Relaxed structures: Immm Nb3B4(001) on Fm-3m TaN(100)

8 cells of Nb3B4(001) on 9 of TaN(100), with [1-10] along [011]; the film is strained by +4.8% and −0.2% in the plane and −0.8% along its normal. The learned potential PET-MAD placed the film on the substrate, for up to three pairs of terminations. DFT then relaxed up to 6 Å on each side of the interface, with the rest of the substrate held and the rest of the film rigid, and the same atoms of each slab alone.

The interface (64 B, 54 N, 48 Nb and 54 Ta atoms), relaxed in r2SCAN+rVV10:
220
Lattice="9.3095 0 0 0 9.3095 0 0 0 40.32" pbc="T T F"
N 2.826 3.003 7.264
N 5.929 3.003 7.264
N 9.032 3.003 7.264
N 2.826 6.106 7.264
N 5.929 6.106 7.264
N 9.032 6.106 7.264
N 2.826 9.209 7.264
N 5.929 9.209 7.264
N 9.032 9.209 7.264
Ta 1.272 1.448 7.625
Ta 4.376 1.448 7.625
Ta 7.479 1.448 7.625
Ta 1.272 4.551 7.625
Ta 4.376 4.551 7.625
Ta 7.479 4.551 7.625
Ta 1.272 7.654 7.625
Ta 4.376 7.654 7.625
Ta 7.479 7.654 7.625
Ta 2.865 3.025 9.55
Ta 5.969 3.025 9.55
Ta 9.072 3.025 9.55
Ta 2.865 6.128 9.55
Ta 5.969 6.128 9.55
Ta 9.072 6.128 9.55
Ta 2.865 9.231 9.55
Ta 5.969 9.231 9.55
Ta 9.072 9.231 9.55
N 1.314 1.476 9.801
N 4.418 1.476 9.801
N 7.521 1.476 9.801
N 1.314 4.58 9.801
N 4.418 4.58 9.801
N 7.521 4.58 9.801
N 1.314 7.683 9.801
N 4.418 7.683 9.801
N 7.521 7.683 9.801
N 2.802 3.011 11.805
N 5.905 3.011 11.805
N 9.009 3.011 11.805
N 2.802 6.114 11.805
N 5.905 6.114 11.805
N 9.009 6.114 11.805
N 2.802 9.217 11.805
N 5.905 9.217 11.805
N 9.009 9.217 11.805
Ta 1.259 1.462 12.016
Ta 4.362 1.462 12.016
Ta 7.465 1.462 12.016
Ta 1.259 4.565 12.016
Ta 4.362 4.565 12.016
Ta 7.465 4.565 12.016
Ta 1.259 7.668 12.016
Ta 4.362 7.668 12.016
Ta 7.465 7.668 12.016
Ta 3.079 0.178 13.999
Ta 6.182 0.189 13.987
Ta 9.294 0.164 13.988
Ta 3.077 3.259 13.973
Ta 6.194 3.252 13.996
Ta 9.3 3.265 13.996
Ta 0.005 6.367 13.987
Ta 3.069 6.377 13.996
Ta 6.182 6.366 13.97
N 7.75 4.812 14.217
N 4.623 7.938 14.217
N 1.51 1.702 14.33
N 4.625 1.713 14.329
N 7.74 1.709 14.33
N 1.527 4.809 14.327
N 4.623 4.806 14.302
N 1.526 7.924 14.331
N 7.723 7.909 14.298
N 3.028 3.217 16.112
N 9.241 0.117 16.207
N 6.092 6.28 16.174
N 6.069 0.142 16.29
N 6.205 3.219 16.302
N 9.264 6.258 16.292
N 3.032 6.392 16.299
N 3.086 0.07 16.378
N 9.189 3.275 16.384
Ta 7.615 4.851 16.429
Ta 4.665 7.805 16.429
Ta 1.504 1.688 16.539
Ta 4.551 4.74 16.515
Ta 7.652 7.84 16.482
Ta 7.726 1.612 16.56
Ta 4.524 1.738 16.565
Ta 1.552 4.715 16.562
Ta 1.428 7.915 16.564
Ta 6.198 6.389 18.424
Ta 6.346 0.174 18.523
Ta 6.001 3.218 18.541
N 7.745 4.796 18.452
Ta 3.032 6.189 18.537
Ta 9.295 6.536 18.527
N 4.605 7.934 18.454
Ta 9.276 0.155 18.6
Ta 2.932 0.316 18.613
Ta 0.133 3.119 18.608
Ta 3.106 3.291 18.66
N 4.66 4.846 18.816
N 7.722 7.91 18.825
N 4.651 1.583 18.875
N 7.724 1.846 18.854
N 1.396 4.838 18.872
N 1.657 7.908 18.858
N 1.519 1.704 19.478
Nb 4.958 5.146 20.993
Nb 7.436 7.625 21.008
Nb 4.988 0.63 21.065
Nb 7.399 2.838 21.068
Nb 0.44 5.179 21.068
Nb 2.648 7.59 21.064
Nb 0.506 0.695 21.216
Nb 2.57 2.76 21.219
B 7.368 5.21 21.792
B 5.02 7.558 21.791
B 7.372 0.582 21.863
B 5.015 2.881 21.862
B 2.691 5.205 21.861
B 0.393 7.562 21.863
B 2.735 0.533 21.956
B 0.343 2.925 21.956
B 6.195 4.056 22.714
B 3.866 6.385 22.714
B 8.524 6.381 22.714
B 6.192 8.714 22.714
B 3.898 1.716 22.805
B 8.49 1.741 22.806
B 1.526 4.087 22.805
B 1.551 8.68 22.805
Nb 6.193 6.383 23.63
Nb 6.194 1.73 23.676
Nb 3.875 4.065 23.686
Nb 8.504 4.071 23.688
Nb 1.541 6.384 23.676
Nb 3.881 8.694 23.689
Nb 8.511 8.701 23.691
Nb 1.536 1.725 23.754
B 3.872 1.73 24.589
B 8.514 1.727 24.589
B 1.541 4.062 24.589
B 6.193 4.063 24.553
B 3.873 6.383 24.553
B 8.516 6.383 24.553
B 1.538 8.704 24.589
B 6.193 8.706 24.553
B 7.354 0.566 25.545
B 5.032 2.893 25.545
B 2.702 5.222 25.545
B 7.348 5.228 25.529
B 0.376 7.544 25.545
B 5.038 7.538 25.528
B 2.712 0.556 25.56
B 0.366 2.901 25.56
Nb 0.375 0.565 26.261
Nb 5.03 0.565 26.261
Nb 2.702 2.892 26.261
Nb 7.357 2.892 26.261
Nb 0.375 5.22 26.261
Nb 5.03 5.22 26.261
Nb 2.702 7.547 26.261
Nb 7.357 7.547 26.261
Nb 2.702 0.565 28.078
Nb 7.356 0.565 28.078
Nb 0.374 2.893 28.078
Nb 5.029 2.893 28.078
Nb 2.702 5.22 28.078
Nb 7.356 5.22 28.078
Nb 0.374 7.547 28.078
Nb 5.029 7.547 28.078
B 0.374 0.565 28.795
B 5.029 0.565 28.795
B 2.701 2.892 28.795
B 7.356 2.892 28.795
B 0.374 5.219 28.795
B 5.029 5.219 28.795
B 2.701 7.547 28.795
B 7.356 7.547 28.795
B 1.536 1.727 29.753
B 6.191 1.727 29.753
B 3.864 4.054 29.753
B 8.518 4.054 29.753
B 1.536 6.382 29.753
B 6.191 6.382 29.753
B 3.864 8.709 29.753
B 8.518 8.709 29.753
Nb 3.866 1.727 30.65
Nb 8.52 1.727 30.65
Nb 1.538 4.054 30.65
Nb 6.193 4.054 30.65
Nb 3.866 6.381 30.65
Nb 8.52 6.381 30.65
Nb 1.538 8.709 30.65
Nb 6.193 8.709 30.65
B 1.537 1.727 31.53
B 6.192 1.727 31.53
B 3.865 4.054 31.53
B 8.519 4.054 31.53
B 1.537 6.381 31.53
B 6.192 6.381 31.53
B 3.865 8.709 31.53
B 8.519 8.709 31.53
B 0.374 0.561 32.482
B 5.028 0.561 32.482
B 2.701 2.888 32.482
B 7.356 2.888 32.482
B 0.374 5.216 32.482
B 5.028 5.216 32.482
B 2.701 7.543 32.482
B 7.356 7.543 32.482
Nb 2.701 0.562 33.157
Nb 7.355 0.562 33.157
Nb 0.373 2.89 33.157
Nb 5.028 2.89 33.157
Nb 2.701 5.217 33.157
Nb 7.355 5.217 33.157
Nb 0.373 7.545 33.157
Nb 5.028 7.545 33.157

The strained slab of Immm Nb3B4(001) alone (64 B and 48 Nb atoms), relaxed in r2SCAN+rVV10:
112
Lattice="9.3095 0 0 0 9.3095 0 0 0 25.6" pbc="T T F"
Nb 0.104 0.369 6.789
Nb 4.759 0.369 6.789
Nb 2.431 2.696 6.789
Nb 7.086 2.696 6.789
Nb 0.104 5.023 6.789
Nb 4.759 5.023 6.789
Nb 2.431 7.351 6.789
Nb 7.086 7.351 6.789
B 2.431 0.369 7.466
B 7.086 0.369 7.466
B 0.104 2.696 7.466
B 4.759 2.696 7.466
B 2.431 5.023 7.466
B 7.086 5.023 7.466
B 0.104 7.351 7.466
B 4.759 7.351 7.466
B 3.595 1.532 8.389
B 8.25 1.532 8.389
B 1.268 3.86 8.389
B 5.923 3.86 8.389
B 3.595 6.187 8.389
B 8.25 6.187 8.389
B 1.268 8.514 8.389
B 5.923 8.514 8.389
Nb 1.268 1.532 9.322
Nb 5.923 1.532 9.322
Nb 3.595 3.86 9.322
Nb 8.25 3.86 9.322
Nb 1.268 6.187 9.322
Nb 5.923 6.187 9.322
Nb 3.595 8.515 9.322
Nb 8.25 8.515 9.322
B 3.595 1.532 10.201
B 8.25 1.532 10.201
B 1.268 3.86 10.201
B 5.923 3.86 10.201
B 3.595 6.187 10.201
B 8.25 6.187 10.201
B 1.268 8.515 10.201
B 5.923 8.515 10.201
B 2.432 0.369 11.178
B 7.086 0.369 11.178
B 0.104 2.696 11.178
B 4.759 2.696 11.178
B 2.432 5.024 11.178
B 7.086 5.024 11.178
B 0.104 7.351 11.178
B 4.759 7.351 11.178
Nb 0.104 0.369 11.891
Nb 4.759 0.369 11.891
Nb 2.432 2.696 11.891
Nb 7.086 2.696 11.891
Nb 0.104 5.024 11.891
Nb 4.759 5.024 11.891
Nb 2.432 7.351 11.891
Nb 7.086 7.351 11.891
Nb 2.431 0.369 13.709
Nb 7.086 0.369 13.709
Nb 0.103 2.696 13.709
Nb 4.758 2.696 13.709
Nb 2.431 5.024 13.709
Nb 7.086 5.024 13.709
Nb 0.103 7.351 13.709
Nb 4.758 7.351 13.709
B 0.103 0.368 14.425
B 4.758 0.368 14.425
B 2.431 2.696 14.425
B 7.085 2.696 14.425
B 0.103 5.023 14.425
B 4.758 5.023 14.425
B 2.431 7.351 14.425
B 7.085 7.351 14.425
B 1.265 1.531 15.383
B 5.92 1.531 15.383
B 3.593 3.858 15.383
B 8.248 3.858 15.383
B 1.265 6.186 15.383
B 5.92 6.186 15.383
B 3.593 8.513 15.383
B 8.248 8.513 15.383
Nb 3.595 1.531 16.28
Nb 8.249 1.531 16.28
Nb 1.267 3.858 16.28
Nb 5.922 3.858 16.28
Nb 3.595 6.185 16.28
Nb 8.249 6.185 16.28
Nb 1.267 8.513 16.28
Nb 5.922 8.513 16.28
B 1.266 1.531 17.16
B 5.921 1.531 17.16
B 3.594 3.858 17.16
B 8.248 3.858 17.16
B 1.266 6.185 17.16
B 5.921 6.185 17.16
B 3.594 8.513 17.16
B 8.248 8.513 17.16
B 0.103 0.365 18.112
B 4.758 0.365 18.112
B 2.43 2.692 18.112
B 7.085 2.692 18.112
B 0.103 5.02 18.112
B 4.758 5.02 18.112
B 2.43 7.347 18.112
B 7.085 7.347 18.112
Nb 2.43 0.366 18.787
Nb 7.085 0.366 18.787
Nb 0.102 2.694 18.787
Nb 4.757 2.694 18.787
Nb 2.43 5.021 18.787
Nb 7.085 5.021 18.787
Nb 0.102 7.349 18.787
Nb 4.757 7.349 18.787
